Relaxed point defects in AcN9W4Mo2 (Cm)

Each is one defect in a periodic cell, named by the atoms that it adds and removes. Nearby atoms may have rearranged, and its site needn't be the most stable one. Unless it was free, the lattice is the bulk crystal's, which may come from another functional.

One interstitial He atom (Ac3HeMo6N27W12), relaxed in r2SCAN with the lattice free:
49
Lattice="-3.3807 0.0077 -9.1619 10.9726 4.3712 9.1615 21.9505 -0.0246 18.3283" pbc="T T T"
N -0.009 0.004 -4.616
W 3.24 0.168 -3.093
N 4.274 1.439 -1.996
N 5.91 1.448 1.98
N 8.438 2.908 1.976
W 4.2 1.457 3.193
W 9.263 1.454 3.197
W 6.753 2.92 3.196
W 9.301 4.354 3.183
N 5.917 1.427 4.509
N 10.98 1.425 4.511
N 8.442 2.928 4.559
Mo 9.49 1.479 6.028
Mo 14.552 1.477 6.032
Mo 11.719 2.719 6.029
W 11.687 0.162 6.072
N 10.081 2.987 7.149
N 12.711 1.437 7.178
N 15.146 2.986 7.152
N 12.635 4.31 7.17
Ac 13.531 0.017 9.227
Ac 16.073 4.361 9.224
N 14.355 1.441 11.147
N 16.884 2.895 11.143
N 14.358 4.356 11.136
N 19.415 4.358 11.133
N 19.407 1.43 11.151
W 17.746 4.342 12.347
W 17.707 1.442 12.365
W 15.199 2.911 12.364
W 20.26 2.906 12.359
N 19.426 1.412 13.676
N 16.888 2.917 13.725
N 21.947 2.912 13.725
N 19.409 4.36 13.706
W 20.13 0.149 15.237
Mo 22.996 1.467 15.194
Mo 20.164 2.707 15.195
Mo 25.228 2.704 15.195
N 21.154 1.424 16.343
N 23.591 2.981 16.306
N 21.085 4.301 16.339
N 26.148 4.297 16.344
He 24.477 1.45 18.269
Ac 29.542 4.351 18.39
N 25.327 2.896 20.308
N 27.855 4.347 20.301
W 26.188 4.332 21.516
N 27.852 4.35 22.874
